Relaxed point defects in SrZr4N6 (Cmcm)

Each is one defect in a periodic cell, named by the atoms that it adds and removes. Nearby atoms may have rearranged, and its site needn't be the most stable one. Unless it was free, the lattice is the bulk crystal's, which may come from another functional.

Sr in place of one N atom (N59Sr11Zr40, charge +5), loosely relaxed in r2SCAN:
110
Lattice="-8.1127 -5.4023 0 8.1127 -5.4023 0 0 0 16.8536" pbc="T T T"
N -6.493 -5.409 0.005
N -3.271 -5.408 0.013
N 6.475 -5.412 0.005
Zr -1.699 -3.908 0.717
Zr 1.684 -3.891 0.721
Zr -0.016 -9.404 0.759
Zr -4.887 -4 0.762
Zr 4.864 -4.019 0.766
N -1.592 -7.921 1.279
N 1.595 -7.916 1.265
N -3.247 -2.57 1.349
N -0.007 -2.528 1.331
N 3.248 -2.551 1.353
Zr 0.044 -6.34 1.603
Zr -3.272 -6.496 2.25
Zr 3.18 -6.511 2.336
Zr -1.645 -1.129 2.273
Zr 1.596 -1.09 2.294
N -0.022 -10.501 2.52
N -1.547 -5.191 2.484
N 1.523 -5.157 2.478
N -4.863 -5.121 2.519
N 4.821 -5.144 2.511
Sr -1.757 -9.515 4.213
Sr 1.668 -9.342 4.213
N 3.045 -7.29 4.213
N -2.998 -7.233 4.213
Sr -0.662 -6.677 4.213
Sr -3.25 -3.716 4.213
Sr 3.238 -3.682 4.213
Sr 0.027 -3.614 4.213
N -1.661 -1.766 4.213
N 1.648 -1.771 4.213
N -0.022 -10.502 5.907
N -1.547 -5.191 5.942
N 1.523 -5.157 5.948
N -4.863 -5.121 5.907
N 4.821 -5.144 5.916
Zr 3.18 -6.511 6.091
Zr 1.596 -1.09 6.132
Zr -3.273 -6.496 6.177
Zr -1.645 -1.13 6.154
Zr 0.044 -6.339 6.824
N -1.592 -7.921 7.147
N -3.247 -2.571 7.077
N 3.248 -2.551 7.073
N -0.007 -2.529 7.096
N 1.595 -7.916 7.161
Zr -0.016 -9.404 7.667
Zr -4.887 -4.001 7.664
Zr 4.864 -4.019 7.66
Zr -1.699 -3.908 7.709
Zr 1.683 -3.892 7.705
N -6.493 -5.409 8.422
N -3.271 -5.408 8.413
N 6.475 -5.412 8.421
N 0.015 -5.371 8.543
N 3.262 -5.391 8.457
Zr -0.006 -1.437 9.233
Zr -4.876 -6.81 9.257
Zr 4.86 -6.807 9.252
Zr -1.68 -6.891 9.361
Zr 1.684 -6.873 9.375
N -1.626 -2.884 9.726
N 1.617 -2.874 9.732
N -3.256 -8.267 9.785
N -0.006 -8.272 9.825
N 3.25 -8.27 9.784
Zr 1.602 -9.734 10.791
Zr -3.263 -4.297 10.788
Zr -0.002 -4.302 10.797
Zr 3.261 -4.299 10.788
Zr 6.499 -4.334 10.794
N -4.864 -5.694 10.962
N -1.627 -5.674 10.986
N 1.623 -5.671 11.005
N 4.863 -5.7 10.968
N -0.003 -0.309 10.958
N -1.632 -8.961 12.64
N 1.628 -8.961 12.64
Sr -3.253 -7.058 12.64
Sr -0.005 -7.081 12.64
Sr 3.25 -7.061 12.64
N -3.244 -3.537 12.64
N -0.004 -3.515 12.64
N 3.246 -3.529 12.64
Sr -1.627 -1.653 12.64
Sr 1.622 -1.654 12.64
N -4.864 -5.694 14.317
N -1.627 -5.674 14.294
N 1.623 -5.672 14.276
N 4.863 -5.7 14.312
N -0.003 -0.309 14.322
Zr 1.602 -9.734 14.489
Zr -3.263 -4.298 14.491
Zr -0.002 -4.302 14.483
Zr 3.261 -4.299 14.492
Zr 6.499 -4.335 14.486
N -3.256 -8.267 15.495
N -0.006 -8.272 15.455
N 3.251 -8.27 15.495
N 1.617 -2.874 15.547
N -1.626 -2.884 15.553
Zr -1.68 -6.891 15.919
Zr 1.684 -6.873 15.905
Zr -4.876 -6.81 16.023
Zr 4.86 -6.807 16.028
Zr -0.006 -1.437 16.047
N 0.015 -5.371 16.737
N 3.262 -5.391 16.823

Sr in place of one N atom (N59Sr11Zr40, charge +2, atomic moments summing to 0.4 μB), loosely relaxed in r2SCAN:
110
Lattice="-8.1127 -5.4023 0 8.1127 -5.4023 0 0 0 16.8536" pbc="T T T"
N -6.47 -5.385 0.018
N 6.461 -5.378 0.018
Zr -1.795 -4.071 0.552
Zr 1.802 -4.075 0.552
Zr -4.896 -3.857 0.698
Zr 4.911 -3.848 0.702
Zr 0.01 -9.386 0.783
N -3.245 -2.433 1.304
N 3.239 -2.44 1.293
N -1.628 -7.861 1.352
N 1.623 -7.862 1.357
Zr -3.13 -6.474 2.333
Zr 3.137 -6.488 2.324
Zr 0.005 -6.45 2.315
Zr -6.221 -6.275 2.288
Zr 6.222 -6.275 2.284
N 0.004 -10.598 2.466
N -4.777 -4.979 2.525
N -1.561 -4.951 2.487
N 4.781 -4.976 2.52
N 1.563 -4.948 2.486
Sr 0.001 -2.897 2.533
N -1.58 -1.888 4.126
N 1.582 -1.89 4.126
N -3.24 -7.206 4.187
N -0.001 -7.158 4.234
N 3.238 -7.202 4.186
Sr -3.251 -3.73 4.206
Sr 3.252 -3.739 4.203
Sr -1.605 -9.094 4.252
Sr 1.607 -9.093 4.251
Sr 0.002 -4.009 4.828
N 0.001 -10.557 5.871
N -4.89 -5.142 5.879
N 4.892 -5.142 5.88
N -1.647 -5.206 6.024
N 1.648 -5.207 6.024
Zr -1.615 -1.134 6.04
Zr 1.62 -1.135 6.04
Zr -3.272 -6.511 6.115
Zr 3.275 -6.511 6.115
Zr 0.001 -6.64 6.22
N -1.607 -8.006 7.083
N 1.611 -8.006 7.082
N -3.247 -2.578 7.078
N 0.002 -2.62 7.053
N 3.251 -2.578 7.079
Zr -4.884 -4.003 7.627
Zr 4.885 -4.003 7.627
Zr 0 -9.477 7.652
Zr -1.658 -4.011 7.721
Zr 1.657 -4.01 7.721
N -6.499 -5.447 8.406
N -3.271 -5.431 8.437
N 3.274 -5.431 8.438
N 6.502 -5.447 8.406
N 0.001 -5.454 8.471
Zr -1.615 -6.866 9.248
Zr 1.618 -6.865 9.248
Zr -4.859 -6.843 9.215
Zr 4.863 -6.843 9.215
Zr 0.002 -1.461 9.224
N -3.24 -8.29 9.746
N 3.242 -8.29 9.745
N -1.621 -2.888 9.749
N 1.623 -2.888 9.75
N 0.001 -8.293 9.766
Zr -3.259 -4.323 10.745
Zr 3.26 -4.324 10.744
Zr -6.493 -4.328 10.756
Zr 0 -4.334 10.762
Zr 6.494 -4.328 10.756
N -4.873 -5.706 10.943
N 4.878 -5.706 10.942
N 0.002 -0.312 10.94
N -1.631 -5.706 10.952
N 1.634 -5.706 10.952
N -1.62 -8.952 12.62
N 1.626 -8.95 12.619
Sr -3.242 -7.051 12.615
Sr 0.001 -7.057 12.618
Sr 3.245 -7.049 12.616
N -3.246 -3.527 12.597
N 0.002 -3.539 12.615
N 3.253 -3.53 12.597
Sr -1.622 -1.645 12.623
Sr 1.626 -1.648 12.623
N -4.863 -5.678 14.29
N -1.627 -5.678 14.279
N 1.63 -5.681 14.279
N 4.866 -5.681 14.292
N 0.003 -0.296 14.299
Zr -3.263 -4.282 14.444
Zr 3.267 -4.278 14.447
Zr -1.629 -9.659 14.492
Zr 1.628 -9.663 14.487
Zr 0.005 -4.28 14.484
N -3.234 -8.292 15.487
N 0.002 -8.295 15.476
N 3.239 -8.287 15.492
N -1.613 -2.855 15.504
N 1.612 -2.861 15.494
Zr -4.859 -6.764 16.034
Zr -1.583 -6.796 15.991
Zr 1.578 -6.807 15.985
Zr 4.867 -6.771 16.028
Zr 0.007 -1.353 15.978
N -3.249 -5.38 16.797
N 0.004 -5.403 16.773
N 3.247 -5.379 16.798

Sr in place of one N atom (N59Sr11Zr40, charge +4, atomic moments summing to 0.4 μB), loosely relaxed in r2SCAN:
110
Lattice="-8.1127 -5.4023 0 8.1127 -5.4023 0 0 0 16.8536" pbc="T T T"
N -6.47 -5.371 0.034
N 6.472 -5.368 0.033
Zr -1.803 -4.111 0.534
Zr 1.807 -4.109 0.539
Zr -4.905 -3.848 0.73
Zr 4.91 -3.848 0.73
Zr 0.002 -9.395 0.809
N -1.622 -7.884 1.327
N 1.627 -7.884 1.329
N -3.249 -2.452 1.282
N 3.249 -2.453 1.277
Zr 0.001 -6.425 2.347
Zr -6.231 -6.279 2.316
Zr 6.231 -6.278 2.317
Zr -3.143 -6.454 2.364
Zr 3.145 -6.457 2.363
N 0.001 -10.589 2.479
N -4.777 -4.982 2.531
N -1.564 -4.965 2.481
N 1.567 -4.962 2.483
N 4.779 -4.979 2.53
Sr -0.002 -2.903 2.531
N -1.574 -1.898 4.123
N 1.574 -1.898 4.123
N -3.243 -7.202 4.191
N 0 -7.156 4.23
N 3.243 -7.201 4.19
Sr -3.253 -3.73 4.247
Sr 3.255 -3.732 4.247
Sr -1.607 -9.09 4.283
Sr 1.609 -9.091 4.283
Sr 0.002 -3.994 4.865
N 0.001 -10.558 5.874
N -4.892 -5.143 5.884
N 4.893 -5.143 5.885
N -1.649 -5.204 6.028
N 1.652 -5.205 6.029
Zr -3.272 -6.504 6.134
Zr 3.276 -6.504 6.135
Zr -1.615 -1.126 6.056
Zr 1.619 -1.126 6.056
Zr 0.002 -6.626 6.233
N -1.608 -8.001 7.082
N 1.612 -8.002 7.081
N -3.245 -2.573 7.079
N 0.003 -2.61 7.064
N 3.249 -2.573 7.08
Zr -4.883 -4.001 7.633
Zr 4.884 -4 7.633
Zr 0 -9.468 7.653
Zr -1.657 -4.008 7.726
Zr 1.657 -4.008 7.726
N -6.499 -5.445 8.405
N -3.27 -5.431 8.439
N 3.273 -5.431 8.44
N 6.502 -5.445 8.405
N 0.002 -5.453 8.47
Zr -1.615 -6.869 9.242
Zr 1.619 -6.868 9.242
Zr -4.86 -6.847 9.209
Zr 4.864 -6.847 9.209
Zr 0.002 -1.463 9.217
N -3.24 -8.294 9.745
N 3.242 -8.295 9.745
N 0.001 -8.297 9.763
N -1.622 -2.89 9.754
N 1.624 -2.889 9.754
Zr -6.492 -4.335 10.734
Zr -3.257 -4.331 10.728
Zr 0.001 -4.34 10.746
Zr 3.259 -4.332 10.727
Zr 6.494 -4.336 10.734
N -4.872 -5.705 10.938
N -1.629 -5.706 10.948
N 1.633 -5.706 10.948
N 4.877 -5.706 10.938
N 0.002 -0.31 10.933
N -1.621 -8.951 12.612
N 1.628 -8.95 12.612
Sr -3.244 -7.055 12.581
Sr 0.001 -7.06 12.585
Sr 3.247 -7.054 12.581
N -3.247 -3.532 12.597
N 0.003 -3.542 12.616
N 3.254 -3.533 12.597
Sr -1.622 -1.658 12.575
Sr 1.626 -1.658 12.575
N -4.866 -5.667 14.298
N -1.63 -5.676 14.292
N 1.634 -5.676 14.292
N 4.87 -5.667 14.3
N 0.002 -0.272 14.286
Zr -1.636 -9.69 14.446
Zr 1.638 -9.69 14.445
Zr -3.258 -4.294 14.418
Zr 3.259 -4.294 14.42
Zr 0.001 -4.299 14.455
N -3.228 -8.239 15.501
N 0.002 -8.237 15.48
N 3.232 -8.239 15.501
N -1.608 -2.824 15.509
N 1.61 -2.823 15.508
Zr 0.001 -1.371 15.944
Zr -1.597 -6.868 15.957
Zr 1.599 -6.867 15.957
Zr -4.89 -6.801 16.024
Zr 4.892 -6.801 16.025
N -3.264 -5.355 16.815
N 3.264 -5.355 16.813
N -0.001 -5.333 16.803

Sr in place of one Zr atom (N60Sr11Zr39, charge -1, atomic moments summing to 0.7 μB), loosely relaxed in r2SCAN:
110
Lattice="-8.1127 -5.4023 0 8.1127 -5.4023 0 0 0 16.8536" pbc="T T T"
N 0.001 -5.404 0.002
Sr 0.001 -9.355 0.829
Zr -4.858 -3.957 0.783
Zr -1.623 -3.977 0.77
Zr 1.624 -3.975 0.771
Zr 4.859 -3.957 0.784
N -1.794 -7.787 1.331
N 1.796 -7.785 1.33
N -3.238 -2.56 1.335
N 0 -2.554 1.313
N 3.24 -2.56 1.334
Zr -3.221 -6.479 2.325
Zr 3.225 -6.48 2.326
Zr 0.002 -6.447 2.316
Zr -1.689 -1.151 2.311
Zr 1.689 -1.151 2.307
N -4.898 -5.091 2.525
N -1.611 -5.073 2.543
N 1.612 -5.073 2.544
N 4.898 -5.09 2.529
N 0.001 -10.717 2.789
Sr -1.651 -9.153 4.242
Sr 1.653 -9.155 4.241
N -0.001 -7.27 4.188
N -3.258 -7.24 4.223
N 3.255 -7.24 4.224
Sr -3.247 -3.751 4.204
Sr 0.001 -3.735 4.215
Sr 3.247 -3.749 4.205
N -1.64 -1.843 4.225
N 1.635 -1.839 4.222
N 0 -10.531 5.915
N -4.868 -5.115 5.91
N -1.617 -5.12 5.895
N 1.616 -5.119 5.895
N 4.867 -5.115 5.909
Zr -3.242 -6.502 6.086
Zr 0.001 -6.513 6.063
Zr 3.244 -6.501 6.086
Zr -1.625 -1.093 6.112
Zr 1.626 -1.093 6.114
N -1.622 -7.953 7.086
N 1.623 -7.953 7.086
N -3.24 -2.547 7.095
N 0.001 -2.549 7.094
N 3.242 -2.546 7.095
Zr -0.001 -9.375 7.639
Zr -4.864 -3.976 7.637
Zr -1.62 -3.988 7.632
Zr 1.619 -3.987 7.631
Zr 4.863 -3.978 7.637
N -6.486 -5.411 8.422
N -3.24 -5.405 8.427
N 0.001 -5.407 8.425
N 3.24 -5.404 8.427
N 6.487 -5.41 8.424
Zr -4.865 -6.829 9.228
Zr -1.62 -6.824 9.228
Zr 1.623 -6.825 9.228
Zr 4.867 -6.828 9.227
Zr 0.001 -1.435 9.23
N -0.001 -8.265 9.75
N -3.243 -8.261 9.759
N 3.244 -8.261 9.758
N -1.623 -2.861 9.76
N 1.623 -2.861 9.76
Zr -1.623 -9.71 10.764
Zr 1.623 -9.708 10.764
Zr -3.243 -4.303 10.773
Zr 0 -4.308 10.776
Zr 3.243 -4.302 10.773
N -4.866 -5.689 10.952
N -1.62 -5.693 10.957
N 1.623 -5.692 10.957
N 4.868 -5.689 10.952
N 0.002 -0.291 10.95
N -1.623 -8.967 12.629
N 1.629 -8.967 12.629
Sr -3.239 -7.059 12.647
Sr 3.24 -7.06 12.647
N -3.241 -3.543 12.63
N 0.002 -3.543 12.632
N 3.246 -3.543 12.63
Sr 0.001 -7.07 12.684
Sr -1.622 -1.649 12.652
Sr 1.623 -1.65 12.651
N -4.857 -5.695 14.295
N -1.625 -5.678 14.312
N 1.627 -5.677 14.312
N 4.859 -5.695 14.295
N 0.001 -0.278 14.339
Zr -1.627 -9.709 14.522
Zr 1.628 -9.708 14.523
Zr -3.238 -4.313 14.521
Zr 0.001 -4.305 14.52
Zr 3.24 -4.312 14.521
N 0.001 -8.194 15.403
N -3.218 -8.285 15.498
N 3.22 -8.286 15.497
N -1.623 -2.876 15.495
N 1.622 -2.876 15.495
Zr -4.874 -6.816 16.041
Zr 4.876 -6.814 16.042
Zr -1.623 -6.837 16.063
Zr 1.626 -6.839 16.062
Zr 0 -1.419 16.077
N -6.391 -5.533 16.838
N 6.393 -5.534 16.841
N -3.238 -5.369 16.834
N 3.24 -5.37 16.834

Zr in place of one N atom (N59Sr10Zr41, charge +1), loosely relaxed in r2SCAN:
110
Lattice="-8.1127 -5.4023 0 8.1127 -5.4023 0 0 0 16.8536" pbc="T T T"
N -6.486 -5.363 0.028
N 6.487 -5.361 0.025
Zr -1.752 -3.948 0.562
Zr 1.746 -3.948 0.556
Zr -4.856 -3.853 0.729
Zr 4.852 -3.853 0.73
Zr 0.001 -9.297 0.792
N -3.335 -2.378 1.308
N 3.341 -2.375 1.299
N -1.593 -7.813 1.351
N 1.59 -7.813 1.352
Zr -6.322 -6.287 2.205
Zr 6.325 -6.293 2.211
Zr -3.213 -6.477 2.28
Zr 3.217 -6.48 2.28
Zr 0.002 -6.381 2.33
N -0.001 -10.496 2.49
N -4.799 -4.985 2.526
N 4.801 -4.99 2.526
N -1.472 -4.811 2.533
N 1.465 -4.805 2.542
Zr 0.012 -3.095 2.721
N -1.455 -1.997 4.059
N 1.457 -1.992 4.055
Sr -1.61 -9.085 4.206
Sr 1.609 -9.085 4.205
N -3.261 -7.204 4.17
N 3.256 -7.202 4.17
Sr -3.244 -3.756 4.166
Sr 3.243 -3.759 4.173
N -0.002 -7.128 4.262
Sr -0.008 -4.116 4.942
N -0.001 -10.605 5.85
N -4.919 -5.183 5.866
N 4.918 -5.184 5.867
Zr -1.604 -1.18 5.997
Zr 1.605 -1.179 5.995
Zr -3.286 -6.552 6.097
Zr 3.284 -6.552 6.098
N -1.682 -5.255 6.072
N 1.681 -5.252 6.069
Zr 0 -6.698 6.253
N -1.606 -8.053 7.084
N 1.607 -8.053 7.083
N -3.244 -2.618 7.064
N 0 -2.647 7.064
N 3.245 -2.617 7.063
Zr -0.001 -9.528 7.647
Zr -4.893 -4.041 7.617
Zr 4.891 -4.042 7.617
Zr -1.674 -4.039 7.743
Zr 1.67 -4.038 7.739
N -6.505 -5.482 8.393
N 6.505 -5.482 8.393
N -3.286 -5.456 8.458
N 0 -5.487 8.481
N 3.286 -5.456 8.458
Zr -4.859 -6.855 9.228
Zr 4.858 -6.855 9.228
Zr 0 -1.483 9.236
Zr -1.617 -6.885 9.269
Zr 1.617 -6.884 9.269
N -3.241 -8.313 9.746
N 3.24 -8.312 9.746
N 0 -8.32 9.766
N -1.622 -2.909 9.758
N 1.621 -2.909 9.758
Zr -6.497 -4.33 10.785
Zr -3.262 -4.327 10.766
Zr -0.001 -4.338 10.787
Zr 3.259 -4.327 10.765
Zr 6.495 -4.331 10.785
N 0.001 -0.325 10.945
N -4.879 -5.721 10.951
N -1.632 -5.723 10.963
N 1.633 -5.723 10.963
N 4.88 -5.721 10.951
N -1.618 -8.953 12.633
N 1.622 -8.952 12.633
N -3.246 -3.523 12.604
N 0.002 -3.534 12.622
N 3.25 -3.523 12.603
Sr 0 -7.053 12.668
Sr -3.24 -7.044 12.659
Sr 3.24 -7.044 12.658
Sr -1.62 -1.634 12.666
Sr 1.621 -1.634 12.666
N -4.862 -5.659 14.297
N -1.629 -5.658 14.294
N 1.63 -5.658 14.293
N 4.864 -5.658 14.298
N 0.002 -0.275 14.333
Zr -1.62 -9.649 14.536
Zr 1.623 -9.648 14.535
Zr -3.267 -4.264 14.477
Zr 0 -4.282 14.505
Zr 3.267 -4.264 14.475
N -3.243 -8.267 15.482
N 0 -8.268 15.49
N 3.245 -8.268 15.484
N -1.615 -2.832 15.503
N 1.616 -2.835 15.501
Zr -1.588 -6.755 16.042
Zr 1.594 -6.752 16.041
Zr -4.833 -6.74 16.043
Zr 4.834 -6.739 16.042
Zr -0.001 -1.342 16.044
N -3.263 -5.357 16.82
N 0 -5.368 16.778
N 3.262 -5.356 16.821

Zr in place of one N atom (N59Sr10Zr41, charge +3), loosely relaxed in r2SCAN:
110
Lattice="-8.1127 -5.4023 0 8.1127 -5.4023 0 0 0 16.8536" pbc="T T T"
N -3.247 -5.451 0.029
N -6.469 -5.429 0.011
N 3.253 -5.441 0.027
N 6.48 -5.425 0.01
Zr -4.881 -4.072 0.843
Zr 4.882 -4.077 0.837
Zr -0.003 -9.473 0.856
Zr -1.664 -3.916 0.881
Zr 1.676 -3.921 0.872
N -1.637 -7.951 1.398
N 1.647 -7.958 1.396
N -3.215 -2.566 1.395
N 0 -2.556 1.377
N 3.217 -2.557 1.398
Zr -0.001 -6.57 2.404
Zr -3.243 -6.537 2.398
Zr 3.245 -6.532 2.401
Zr -1.618 -1.106 2.414
Zr 1.627 -1.11 2.41
N 1.597 -5.152 2.508
N -1.595 -5.147 2.512
N 0.002 -10.554 2.605
N -4.859 -5.143 2.584
N 4.863 -5.149 2.581
Sr 0.003 -3.753 4.195
Sr -3.24 -3.747 4.219
Sr 3.245 -3.745 4.22
Sr -1.621 -9.138 4.253
Sr 1.626 -9.139 4.252
N -3.25 -7.261 4.26
N 0.001 -7.264 4.269
N 3.252 -7.26 4.26
N -1.618 -1.859 4.269
N 1.62 -1.858 4.268
N 0.002 -10.462 5.941
N -4.879 -5.059 5.921
N -1.634 -5.056 5.901
N 1.64 -5.055 5.901
N 4.884 -5.059 5.922
Zr -6.497 -6.448 6.102
Zr -3.266 -6.448 6.099
Zr 0.004 -6.419 6.103
Zr 3.274 -6.448 6.1
Zr 6.505 -6.448 6.103
N -1.623 -7.867 7.105
N 1.63 -7.866 7.106
N -3.236 -2.462 7.129
N 0.003 -2.45 7.121
N 3.244 -2.463 7.128
Zr 0.004 -9.281 7.645
Zr -4.847 -3.922 7.641
Zr -1.608 -3.888 7.595
Zr 1.614 -3.886 7.595
Zr 4.854 -3.922 7.641
N -3.283 -5.328 8.405
N 0.004 -5.294 8.358
N 3.29 -5.328 8.405
N -6.496 -5.289 8.495
N 6.503 -5.289 8.496
Zr -1.699 -6.735 9.079
Zr 1.71 -6.733 9.077
Zr -4.897 -6.742 9.245
Zr 4.906 -6.742 9.246
Zr 0.005 -1.251 9.219
N -3.243 -8.166 9.8
N 0.002 -8.161 9.76
N 3.25 -8.165 9.8
N -1.604 -2.728 9.79
N 1.609 -2.727 9.788
Zr 0.004 -4.076 10.608
Zr -1.61 -9.617 10.843
Zr 1.618 -9.617 10.843
N -1.678 -5.515 10.772
N 1.688 -5.514 10.77
Zr -3.283 -4.227 10.764
Zr 3.292 -4.227 10.767
N -4.915 -5.595 11
N 4.923 -5.594 11.002
N 0.004 -0.167 11.02
Sr 0.006 -6.735 11.728
N 0.007 -3.614 12.598
Sr -1.612 -1.69 12.641
Sr 1.618 -1.688 12.639
Sr -3.254 -7.003 12.682
Sr 3.263 -7.011 12.682
N -3.262 -3.596 12.713
N 3.274 -3.589 12.714
N -1.441 -8.748 12.827
N 1.451 -8.75 12.823
Zr 0.001 -7.492 14.038
N -4.858 -5.779 14.347
N 4.864 -5.781 14.343
N -1.479 -5.939 14.387
N 1.485 -5.942 14.386
N 0.003 -0.363 14.362
Zr 0.002 -4.288 14.512
Zr -6.398 -4.475 14.626
Zr 6.408 -4.477 14.626
Zr -3.203 -4.308 14.593
Zr 3.21 -4.316 14.589
N -1.622 -3.006 15.52
N 1.627 -3.007 15.529
N -3.274 -8.375 15.598
N 3.274 -8.376 15.594
N 0.002 -8.408 15.734
Zr -4.94 -6.9 16.114
Zr 4.943 -6.892 16.115
Zr -0.001 -1.476 16.12
Zr -1.855 -6.912 16.312
Zr 1.86 -6.905 16.31

Zr in place of one N atom (N59Sr10Zr41, charge +5), loosely relaxed in r2SCAN:
110
Lattice="-8.1127 -5.4023 0 8.1127 -5.4023 0 0 0 16.8536" pbc="T T T"
N -6.469 -5.461 0.01
N 6.473 -5.456 0.008
Zr -1.697 -4.128 0.65
Zr 0 -9.393 0.7
Zr 1.697 -4.13 0.651
Zr -4.874 -3.957 0.694
Zr 4.876 -3.96 0.695
N -1.618 -7.951 1.312
N 1.62 -7.951 1.313
N -3.27 -2.532 1.264
N 3.271 -2.531 1.261
Zr -6.213 -6.49 2.034
Zr 6.217 -6.49 2.032
Zr -3.15 -6.512 2.302
Zr 0.002 -6.535 2.277
Zr 3.154 -6.513 2.301
N 0.002 -10.604 2.397
N -4.823 -5.109 2.456
N -1.597 -5.087 2.475
N 1.598 -5.086 2.476
N 4.824 -5.11 2.456
N -1.612 -1.817 4.144
Sr -1.731 -9.058 4.22
Sr 1.733 -9.057 4.22
N -0.001 -7.255 4.175
N -3.269 -7.224 4.185
N 3.266 -7.22 4.186
Sr 0.001 -3.927 4.228
Sr 3.21 -3.753 4.183
Sr -3.21 -3.75 4.182
N 1.615 -1.813 4.155
Zr 0 -0.709 4.181
N -4.844 -5.132 5.924
N -1.607 -5.13 5.896
N 1.609 -5.13 5.896
N 4.848 -5.131 5.923
N 0 -10.543 5.953
Zr -3.194 -6.49 6.085
Zr 0.002 -6.539 6.087
Zr 3.199 -6.489 6.087
Zr -6.315 -6.508 6.406
Zr 6.32 -6.504 6.413
N -1.618 -7.97 7.061
N 1.624 -7.97 7.061
N -3.238 -2.541 7.1
N 3.243 -2.542 7.1
N 0.002 -2.571 7.159
Zr 0.002 -9.347 7.686
Zr -4.842 -3.975 7.66
Zr -1.597 -4.035 7.663
Zr 1.599 -4.035 7.663
Zr 4.843 -3.974 7.661
N -6.465 -5.451 8.353
N 6.468 -5.451 8.352
N -3.223 -5.422 8.431
N 0.001 -5.431 8.413
N 3.226 -5.422 8.43
Zr -1.619 -6.845 9.221
Zr 1.623 -6.845 9.222
Zr -4.83 -6.864 9.274
Zr 4.834 -6.865 9.276
Zr 0.003 -1.509 9.253
N -3.241 -8.29 9.738
N 0.002 -8.302 9.719
N 3.245 -8.29 9.739
N -1.624 -2.887 9.777
N 1.627 -2.886 9.778
Zr -3.228 -4.338 10.748
Zr 3.23 -4.337 10.748
Zr -6.488 -4.324 10.751
Zr 0.001 -4.345 10.771
Zr 6.491 -4.324 10.751
N -4.875 -5.698 10.944
N -1.619 -5.722 10.944
N 1.624 -5.722 10.944
N 4.88 -5.697 10.944
N 0.002 -0.288 10.918
N -1.618 -8.961 12.608
N 1.626 -8.96 12.608
Sr -3.245 -7.079 12.6
Sr 0.001 -7.073 12.6
Sr 3.248 -7.078 12.6
N -3.24 -3.558 12.607
N 0.003 -3.564 12.621
N 3.246 -3.559 12.607
Sr -1.619 -1.679 12.589
Sr 1.622 -1.68 12.589
N -4.865 -5.703 14.281
N -1.622 -5.723 14.283
N 1.627 -5.723 14.282
N 4.869 -5.703 14.283
N 0.003 -0.29 14.285
Zr -6.473 -4.32 14.444
Zr -3.232 -4.336 14.441
Zr 3.233 -4.335 14.443
Zr 6.474 -4.319 14.446
Zr 0.001 -4.336 14.465
N -3.227 -8.287 15.479
N 0.002 -8.295 15.498
N 3.23 -8.286 15.479
N -1.609 -2.881 15.475
N 1.611 -2.882 15.475
Zr 0.001 -1.45 15.922
Zr -4.869 -6.871 15.959
Zr -1.613 -6.879 15.971
Zr 1.612 -6.879 15.969
Zr 4.87 -6.873 15.958
N -3.224 -5.39 16.814
N 0.001 -5.403 16.81
N 3.224 -5.388 16.814

Zr in place of one N atom (N59Sr10Zr41, charge +7), loosely relaxed in r2SCAN:
110
Lattice="-8.1127 -5.4023 0 8.1127 -5.4023 0 0 0 16.8536" pbc="T T T"
N -6.5 -5.409 0
N 6.484 -5.409 0.01
N -3.25 -5.433 0.085
Zr -4.9 -3.979 0.745
Zr -1.673 -3.88 0.702
Zr 1.678 -3.915 0.733
Zr -0.018 -9.424 0.75
Zr 4.875 -4.035 0.754
N -1.584 -7.916 1.299
N 1.608 -7.913 1.276
N -0.008 -2.552 1.345
N 3.257 -2.535 1.346
N -3.233 -2.575 1.358
Zr 0.109 -6.396 1.686
Zr -3.381 -6.47 2.062
Zr 3.222 -6.495 2.338
Zr -1.639 -1.125 2.285
Zr 1.576 -1.08 2.306
N -0.019 -10.506 2.521
N -4.874 -5.115 2.508
N 1.552 -5.147 2.488
N 4.843 -5.128 2.522
N -1.572 -5.2 2.606
Sr -1.697 -9.493 4.214
Sr 1.633 -9.267 4.214
N 3.088 -7.262 4.213
N -2.996 -7.19 4.214
Zr -1.273 -6.364 4.214
Sr -3.299 -3.667 4.214
Sr 3.266 -3.689 4.214
Sr 0.084 -3.589 4.213
N -1.647 -1.778 4.213
N 1.68 -1.769 4.213
N -1.572 -5.2 5.82
N -0.019 -10.507 5.906
N -4.874 -5.115 5.918
N 1.551 -5.147 5.939
N 4.843 -5.129 5.904
Zr 3.222 -6.496 6.088
Zr -1.64 -1.125 6.142
Zr 1.576 -1.08 6.121
Zr -3.38 -6.469 6.364
Zr 0.108 -6.399 6.736
N -1.585 -7.916 7.128
N -3.234 -2.575 7.069
N -0.008 -2.552 7.082
N 3.257 -2.534 7.08
N 1.608 -7.913 7.151
Zr -0.018 -9.424 7.675
Zr -4.9 -3.98 7.681
Zr 4.875 -4.035 7.672
Zr -1.674 -3.879 7.724
Zr 1.679 -3.914 7.693
N -3.25 -5.432 8.341
N -6.5 -5.409 8.426
N 3.272 -5.396 8.441
N 6.485 -5.409 8.416
N 0.026 -5.41 8.467
Zr 4.863 -6.812 9.249
Zr 0.004 -1.431 9.236
Zr -1.653 -6.906 9.336
Zr -4.89 -6.839 9.281
Zr 1.684 -6.88 9.361
N -1.622 -2.901 9.692
N 1.625 -2.88 9.727
N -3.247 -8.275 9.777
N 0.002 -8.279 9.814
N 3.259 -8.282 9.763
Zr -6.508 -4.335 10.793
Zr -3.252 -4.299 10.797
Zr 0.011 -4.307 10.799
Zr 3.272 -4.312 10.791
Zr 6.503 -4.337 10.797
N -4.845 -5.691 10.953
N -1.618 -5.673 10.953
N 1.624 -5.675 10.988
N 4.871 -5.712 10.964
N 0.003 -0.319 10.958
N -1.622 -8.965 12.64
N 1.635 -8.964 12.64
Sr -3.238 -7.062 12.639
Sr 0 -7.083 12.64
Sr 3.254 -7.065 12.64
N -3.23 -3.539 12.64
N -0.001 -3.528 12.64
N 3.256 -3.538 12.64
Sr 1.63 -1.661 12.64
Sr -1.618 -1.647 12.64
N -4.845 -5.691 14.327
N -1.618 -5.673 14.326
N 1.624 -5.675 14.292
N 4.871 -5.712 14.316
N 0.003 -0.319 14.323
Zr -6.509 -4.335 14.487
Zr -3.252 -4.299 14.483
Zr 0.011 -4.308 14.481
Zr 3.272 -4.312 14.489
Zr 6.503 -4.337 14.483
N -3.246 -8.275 15.502
N 0.002 -8.279 15.465
N 3.258 -8.282 15.517
N -1.622 -2.901 15.587
N 1.625 -2.88 15.552
Zr -1.652 -6.906 15.944
Zr 1.683 -6.879 15.92
Zr -4.89 -6.84 15.999
Zr 4.863 -6.812 16.031
Zr 0.004 -1.431 16.045
N 0.025 -5.409 16.81
N 3.272 -5.396 16.839
